Relaxed point defects in Sr4Ir6O19 (I23)

Each is one defect in a periodic cell, named by the atoms that it adds and removes. Nearby atoms may have rearranged, and its site needn't be the most stable one. Unless it was free, the lattice is the bulk crystal's, which may come from another functional.

One O vacancy (Ir12O37Sr8), relaxed in PBEsol:
57
Lattice="0 0 -9.2491 0 9.2491 0 9.2491 0 0" pbc="T T T"
O 6.524 3.175 -9.184
O 2.725 6.074 -9.184
O 4.625 4.625 -7.935
Ir 4.625 0 -7.795
O 4.495 1.953 -7.688
O 4.754 7.296 -7.688
Sr 1.881 1.881 -7.368
Sr 7.368 7.368 -7.368
O 1.562 4.495 -7.296
O 7.688 4.754 -7.296
O 6.074 0.065 -6.524
O 3.175 9.184 -6.524
O 9.184 2.725 -6.074
Ir 0 4.625 -6.106
O 0.065 6.524 -6.074
O 0 0 -5.954
Sr 6.002 3.247 -6.002
Sr 3.247 6.002 -6.002
O 1.953 1.562 -4.754
O 7.296 7.688 -4.754
Ir 3.143 0 -4.625
Ir 6.106 0 -4.625
O 4.625 1.314 -4.625
Ir 0 1.454 -4.625
O 1.314 4.625 -4.625
O 4.625 4.625 -4.625
O 7.935 4.625 -4.625
Ir 0 7.795 -4.625
O 4.625 7.935 -4.625
O 7.296 1.562 -4.495
O 1.953 7.688 -4.495
O 0 0 -3.295
O 0.065 2.725 -3.175
Sr 3.247 3.247 -3.247
Sr 6.002 6.002 -3.247
O 9.184 6.524 -3.175
Ir 0 4.625 -3.143
O 3.175 0.065 -2.725
O 6.074 9.184 -2.725
O 7.688 4.495 -1.953
O 1.562 4.754 -1.953
Sr 7.368 1.881 -1.881
Sr 1.881 7.368 -1.881
O 4.754 1.953 -1.562
O 4.495 7.296 -1.562
Ir 4.625 0 -1.454
O 4.625 4.625 -1.314
O 2.725 3.175 -0.065
O 6.524 6.074 -0.065
O 3.295 0 0
O 5.954 0 0
Ir 4.625 3.143 0
O 0 3.295 0
Ir 1.454 4.625 0
Ir 7.795 4.625 0
O 0 5.954 0
Ir 4.625 6.106 0
